Relaxed surfaces of Sc2TiN3 (P4/nmm)

Miller indices refer to the conventional cell with roughly a = 3.1 Å, c = 13.3 Å. A slab's termination, or an adsorbate's site, needn't be the most stable one. Unless it was free, the lattice is the bulk crystal's, which may come from another functional.

A (001) slab (6 N, 4 Sc and 2 Ti atoms), relaxed in RPBE with the first 6 atoms held:
12
Lattice="3.1493 0 0 0 3.1493 0 0 0 25.9647" pbc="T T F"
N 2.362 2.362 6.238
Sc 0.787 0.787 6.262
N 0.787 0.787 8.391
Ti 2.362 2.362 8.397
Ti 0.787 0.787 10.494
N 2.362 2.362 10.47
N 0.787 0.787 12.651
Sc 2.362 2.362 12.678
Sc 0.787 0.787 14.973
N 2.362 2.362 14.975
N 0.787 0.787 17.217
Sc 2.362 2.362 17.2

A (001) slab with O added as an adsorbate (24 N, 1 O, 16 Sc and 8 Ti atoms), relaxed in RPBE with the first 24 atoms held:
49
Lattice="6.2986 0 0 0 6.2986 0 0 0 25.9647" pbc="T T F"
N 0.787 0.787 6.245
N 3.937 0.787 6.245
N 0.787 3.937 6.245
N 3.937 3.937 6.245
Sc 2.362 2.362 6.262
Sc 5.511 2.362 6.262
Sc 2.362 5.511 6.262
Sc 5.511 5.511 6.262
Sc 0.787 0.787 8.488
Sc 3.937 0.787 8.488
N 2.362 2.362 8.486
N 5.511 2.362 8.486
Sc 0.787 3.937 8.488
Sc 3.937 3.937 8.488
N 2.362 5.511 8.486
N 5.511 5.511 8.486
N 0.787 0.787 10.813
N 3.937 0.787 10.813
Sc 2.362 2.362 10.78
Sc 5.511 2.362 10.78
N 0.787 3.937 10.813
N 3.937 3.937 10.813
Sc 2.362 5.511 10.78
Sc 5.511 5.511 10.78
Ti 0.787 0.828 12.927
Ti 0.787 3.896 12.927
Ti 3.937 0.794 12.98
N 2.351 2.362 13.001
N 5.523 2.362 13.001
Ti 3.937 3.93 12.98
N 2.379 5.511 12.983
N 5.494 5.511 12.983
N 3.937 0.825 15.042
N 3.937 3.899 15.042
N 0.787 0.785 15.088
Ti 2.263 2.362 15.149
Ti 5.61 2.362 15.149
N 0.787 3.939 15.088
Ti 2.263 5.511 15.104
Ti 5.61 5.511 15.104
N 2.475 5.511 17.017
N 5.398 5.511 17.017
Sc 3.937 0.799 17.154
N 2.358 2.362 17.206
N 5.515 2.362 17.206
Sc 3.937 3.925 17.154
Sc 0.787 0.655 17.582
Sc 0.787 4.069 17.582
O 0.787 5.511 18.938

A (001) slab with O added as an adsorbate (24 N, 1 O, 16 Sc and 8 Ti atoms), relaxed in RPBE with the first 24 atoms held:
49
Lattice="6.2986 0 0 0 6.2986 0 0 0 25.9647" pbc="T T F"
N 2.362 2.362 6.238
N 5.511 2.362 6.238
N 2.362 5.511 6.238
N 5.511 5.511 6.238
Sc 0.787 0.787 6.262
Sc 3.937 0.787 6.262
Sc 0.787 3.937 6.262
Sc 3.937 3.937 6.262
N 0.787 0.787 8.391
N 3.937 0.787 8.391
Ti 2.362 2.362 8.397
Ti 5.511 2.362 8.397
N 0.787 3.937 8.391
N 3.937 3.937 8.391
Ti 2.362 5.511 8.397
Ti 5.511 5.511 8.397
Ti 0.787 0.787 10.494
Ti 3.937 0.787 10.494
N 2.362 2.362 10.47
N 5.511 2.362 10.47
Ti 0.787 3.937 10.494
Ti 3.937 3.937 10.494
N 2.362 5.511 10.47
N 5.511 5.511 10.47
N 3.937 0.784 12.646
N 0.787 3.937 12.644
N 0.787 0.788 12.653
Sc 2.362 2.36 12.68
Sc 5.511 2.36 12.68
N 3.937 3.937 12.655
Sc 2.363 5.51 12.681
Sc 5.511 5.51 12.681
Sc 0.787 0.807 14.957
Sc 3.937 0.79 14.986
N 2.364 2.358 14.964
N 5.509 2.358 14.964
Sc 0.787 3.929 14.981
Sc 3.937 3.911 14.958
N 2.367 5.507 14.984
N 5.507 5.507 14.984
N 0.787 0.758 17.116
N 3.937 0.775 17.228
N 3.937 3.919 17.24
N 0.787 3.976 17.18
Sc 2.398 5.461 17.187
Sc 5.475 5.461 17.187
Sc 2.354 2.355 17.277
Sc 5.52 2.355 17.277
O 0.787 1.338 18.471

A (001) slab (24 N, 16 Sc and 8 Ti atoms), relaxed in RPBE with the first 24 atoms held:
48
Lattice="6.2986 0 0 0 6.2986 0 0 0 25.9647" pbc="T T F"
N 0.787 0.787 6.245
N 3.937 0.787 6.245
N 0.787 3.937 6.245
N 3.937 3.937 6.245
Sc 2.362 2.362 6.262
Sc 5.511 2.362 6.262
Sc 2.362 5.511 6.262
Sc 5.511 5.511 6.262
Sc 0.787 0.787 8.488
Sc 3.937 0.787 8.488
N 2.362 2.362 8.486
N 5.511 2.362 8.486
Sc 0.787 3.937 8.488
Sc 3.937 3.937 8.488
N 2.362 5.511 8.486
N 5.511 5.511 8.486
N 0.787 0.787 10.813
N 3.937 0.787 10.813
Sc 2.362 2.362 10.78
Sc 5.511 2.362 10.78
N 0.787 3.937 10.813
N 3.937 3.937 10.813
Sc 2.362 5.511 10.78
Sc 5.511 5.511 10.78
Ti 0.787 0.79 12.964
Ti 3.937 0.789 12.966
N 2.363 2.362 12.99
N 5.51 2.362 12.99
Ti 0.787 3.934 12.964
Ti 3.937 3.935 12.966
N 2.364 5.511 12.99
N 5.51 5.511 12.99
N 0.787 0.787 15.069
N 3.937 0.787 15.066
Ti 2.354 2.362 15.064
Ti 5.519 2.362 15.064
N 0.787 3.937 15.069
N 3.937 3.937 15.066
Ti 2.354 5.511 15.063
Ti 5.519 5.511 15.063
Sc 0.787 0.787 17.201
Sc 3.937 0.787 17.196
N 2.362 2.362 17.222
N 5.511 2.362 17.222
Sc 0.787 3.937 17.201
Sc 3.937 3.937 17.196
N 2.362 5.511 17.222
N 5.511 5.511 17.222

A (110) slab (24 N, 16 Sc and 8 Ti atoms), relaxed in RPBE:
48
Lattice="4.4538 0 0 0 13.3497 0 0 0 21.5807" pbc="T T F"
Sc 0 1.128 7.431
N 2.227 1.145 7.392
N 0 3.523 7.435
N 2.227 9.826 7.435
N 0 12.205 7.392
Sc 2.227 12.222 7.431
Sc 2.227 3.449 7.471
Sc 0 9.901 7.471
N 2.227 5.664 7.57
N 0 7.685 7.57
Ti 0 5.62 7.735
Ti 2.227 7.729 7.735
N 0 1.13 9.624
Sc 2.227 1.128 9.639
N 2.227 3.414 9.645
N 0 9.936 9.645
Sc 0 12.222 9.639
N 2.227 12.22 9.624
Sc 0 3.371 9.684
N 0 5.602 9.69
N 2.227 7.748 9.69
Sc 2.227 9.978 9.684
Ti 2.227 5.586 9.764
Ti 0 7.764 9.764
Ti 0 5.586 11.817
Ti 2.227 7.764 11.817
Sc 0 1.128 11.942
N 0 3.414 11.936
Sc 2.227 3.371 11.897
N 2.227 5.602 11.891
N 0 7.748 11.891
N 2.227 9.936 11.936
Sc 0 9.978 11.897
Sc 2.227 12.222 11.942
N 2.227 1.13 11.957
N 0 12.22 11.957
Ti 2.227 5.62 13.845
Ti 0 7.729 13.845
N 0 5.664 14.01
N 2.227 7.685 14.01
Sc 2.227 1.128 14.15
Sc 0 3.449 14.11
N 2.227 3.523 14.146
N 0 9.826 14.146
Sc 2.227 9.901 14.11
Sc 0 12.222 14.15
N 0 1.145 14.189
N 2.227 12.205 14.189

A (110) slab with O added as an adsorbate (48 N, 1 O, 32 Sc and 16 Ti atoms), relaxed in RPBE with the first 48 atoms held:
97
Lattice="8.9076 0 0 0 13.3497 0 0 0 21.5807" pbc="T T F"
N 2.227 1.145 6.142
N 6.681 1.145 6.142
N 0 12.205 6.142
N 4.454 12.205 6.142
Sc 0 1.128 6.181
Sc 4.454 1.128 6.181
Sc 2.227 3.449 6.221
Sc 6.681 3.449 6.221
N 0 3.523 6.185
N 4.454 3.523 6.185
N 2.227 9.826 6.185
N 6.681 9.826 6.185
Sc 0 9.901 6.221
Sc 4.454 9.901 6.221
Sc 2.227 12.222 6.181
Sc 6.681 12.222 6.181
N 2.227 5.664 6.32
N 6.681 5.664 6.32
N 0 7.685 6.32
N 4.454 7.685 6.32
Ti 0 5.62 6.485
Ti 4.454 5.62 6.485
Ti 2.227 7.729 6.485
Ti 6.681 7.729 6.485
N 0 1.13 8.374
Sc 2.227 1.128 8.389
N 4.454 1.13 8.374
Sc 6.681 1.128 8.389
Sc 0 3.371 8.434
N 2.227 3.414 8.395
Sc 4.454 3.371 8.434
N 6.681 3.414 8.395
N 0 5.602 8.44
N 4.454 5.602 8.44
N 2.227 7.748 8.44
N 6.681 7.748 8.44
N 0 9.936 8.395
N 4.454 9.936 8.395
Sc 2.227 9.978 8.434
Sc 6.681 9.978 8.434
Sc 0 12.222 8.389
N 2.227 12.22 8.374
Sc 4.454 12.222 8.389
N 6.681 12.22 8.374
Ti 2.227 5.586 8.514
Ti 6.681 5.586 8.514
Ti 0 7.764 8.514
Ti 4.454 7.764 8.514
Ti 0 5.619 10.601
N 2.223 5.61 10.643
Ti 4.454 5.59 10.577
N 6.685 5.61 10.643
N 0 7.73 10.598
N 4.454 7.736 10.646
Ti 2.145 7.758 10.58
Ti 6.762 7.758 10.58
Sc 0 1.122 10.701
N 2.228 1.13 10.704
Sc 4.454 1.128 10.698
N 6.68 1.13 10.704
N 0 3.408 10.684
Sc 2.217 3.377 10.654
N 4.454 3.426 10.685
Sc 6.69 3.377 10.654
Sc 0 9.928 10.707
N 2.223 9.925 10.694
N 6.684 9.925 10.694
Sc 4.454 9.966 10.655
N 0 12.22 10.701
Sc 2.22 12.212 10.698
N 4.454 12.218 10.701
Sc 6.687 12.212 10.698
Ti 2.196 5.632 12.605
Ti 6.712 5.632 12.605
Ti 4.454 7.718 12.597
N 0 5.645 12.724
N 4.454 5.665 12.739
N 2.268 7.681 12.763
N 6.639 7.681 12.763
Sc 2.225 1.125 12.903
Sc 6.683 1.125 12.903
N 0 1.159 12.931
N 4.454 1.151 12.923
Sc 0 3.44 12.873
N 2.226 3.528 12.888
Sc 4.454 3.459 12.866
N 6.681 3.528 12.888
N 4.454 9.834 12.883
N 0 9.932 12.903
Sc 2.231 9.903 12.883
Sc 6.676 9.903 12.883
Sc 0 12.188 12.91
N 2.235 12.219 12.923
Sc 4.454 12.22 12.898
N 6.672 12.219 12.923
Ti 0 7.736 13.265
O 0 7.693 14.922

A (110) slab (48 N, 32 Sc and 16 Ti atoms), relaxed in RPBE with the first 48 atoms held:
96
Lattice="8.9076 0 0 0 13.3497 0 0 0 21.5807" pbc="T T F"
N 2.227 1.145 6.142
N 6.681 1.145 6.142
N 0 12.205 6.142
N 4.454 12.205 6.142
Sc 0 1.128 6.181
Sc 4.454 1.128 6.181
Sc 2.227 3.449 6.221
Sc 6.681 3.449 6.221
N 0 3.523 6.185
N 4.454 3.523 6.185
N 2.227 9.826 6.185
N 6.681 9.826 6.185
Sc 0 9.901 6.221
Sc 4.454 9.901 6.221
Sc 2.227 12.222 6.181
Sc 6.681 12.222 6.181
N 2.227 5.664 6.32
N 6.681 5.664 6.32
N 0 7.685 6.32
N 4.454 7.685 6.32
Ti 0 5.62 6.485
Ti 4.454 5.62 6.485
Ti 2.227 7.729 6.485
Ti 6.681 7.729 6.485
N 0 1.13 8.374
Sc 2.227 1.128 8.389
N 4.454 1.13 8.374
Sc 6.681 1.128 8.389
Sc 0 3.371 8.434
N 2.227 3.414 8.395
Sc 4.454 3.371 8.434
N 6.681 3.414 8.395
N 0 5.602 8.44
N 4.454 5.602 8.44
N 2.227 7.748 8.44
N 6.681 7.748 8.44
N 0 9.936 8.395
N 4.454 9.936 8.395
Sc 2.227 9.978 8.434
Sc 6.681 9.978 8.434
Sc 0 12.222 8.389
N 2.227 12.22 8.374
Sc 4.454 12.222 8.389
N 6.681 12.22 8.374
Ti 2.227 5.586 8.514
Ti 6.681 5.586 8.514
Ti 0 7.764 8.514
Ti 4.454 7.764 8.514
Sc 2.227 3.371 10.649
Sc 6.681 3.371 10.649
Ti 0 5.587 10.571
N 2.227 5.604 10.643
Ti 4.454 5.587 10.571
N 6.681 5.604 10.643
N 0 7.746 10.644
N 4.454 7.746 10.644
Ti 2.227 7.763 10.571
Ti 6.681 7.763 10.571
Sc 0 9.979 10.649
Sc 4.454 9.979 10.649
Sc 0 1.127 10.692
N 2.227 1.13 10.707
Sc 4.454 1.127 10.692
N 6.681 1.13 10.707
N 0 3.415 10.686
N 4.454 3.415 10.686
N 2.227 9.935 10.686
N 6.681 9.935 10.686
N 0 12.219 10.707
Sc 2.227 12.223 10.692
N 4.454 12.22 10.707
Sc 6.681 12.223 10.692
Ti 2.227 5.621 12.598
Ti 6.681 5.621 12.598
Ti 0 7.728 12.598
Ti 4.454 7.728 12.598
N 0 5.663 12.761
N 4.454 5.663 12.76
N 2.227 7.686 12.761
N 6.68 7.686 12.761
N 0 1.145 12.938
Sc 2.227 1.129 12.9
N 4.454 1.145 12.937
Sc 6.681 1.129 12.9
Sc 0 3.448 12.861
Sc 4.454 3.447 12.86
N 2.227 3.52 12.895
N 6.681 3.52 12.895
N 0 9.83 12.895
N 4.454 9.83 12.895
Sc 2.227 9.902 12.861
Sc 6.68 9.902 12.861
Sc 0 12.22 12.9
N 2.227 12.206 12.938
Sc 4.454 12.221 12.9
N 6.681 12.206 12.938
